Relaxed surfaces of N3Hf6S6K2 (P-31m)

Miller indices refer to the conventional cell with roughly a = 6.0 Å, c = 10.4 Å. A slab's termination, or an adsorbate's site, needn't be the most stable one. Unless it was free, the lattice is the bulk crystal's, which may come from another functional.

A (0001) slab (6 Hf, 2 K, 3 N and 6 S atoms), relaxed in r2SCAN:
17
Lattice="5.939 0 0 -2.9695 5.1433 0 0 0 25.948" pbc="T T F"
K 2.969 1.714 8.006
S -0.963 1.715 10.168
S 1.966 3.452 10.168
S -1.003 5.12 10.168
Hf 3.958 0.005 11.759
Hf 0.995 1.713 11.759
Hf 3.956 3.425 11.759
N 0 0 12.974
N 2.969 1.714 12.973
N 0 3.429 12.975
Hf -0.986 1.718 14.189
Hf 1.975 3.43 14.189
Hf -0.989 5.138 14.189
S 3.972 0.024 15.78
S 1.004 1.691 15.78
S 3.932 3.428 15.78
K 0 3.429 17.942

A (0001) slab (6 Hf, 2 K, 3 N and 6 S atoms), relaxed in r2SCAN with the first 6 atoms held:
17
Lattice="5.939 0 0 -2.9695 5.1433 0 0 0 23.5611" pbc="T T F"
Hf 3.957 0 11.766
Hf 0.991 1.716 11.766
Hf -1.979 3.427 11.766
N 0 0 12.974
N 2.969 1.714 12.974
N 0 3.429 12.974
K 2.969 1.714 7.91
K 0 3.429 7.91
S 1.959 0 10.16
S -0.979 1.696 10.16
S 1.99 3.447 10.16
Hf 1.979 0 14.242
Hf -0.989 1.714 14.242
Hf 1.98 3.43 14.242
S 3.959 0 15.775
S 0.99 1.715 15.775
S -1.98 3.429 15.775
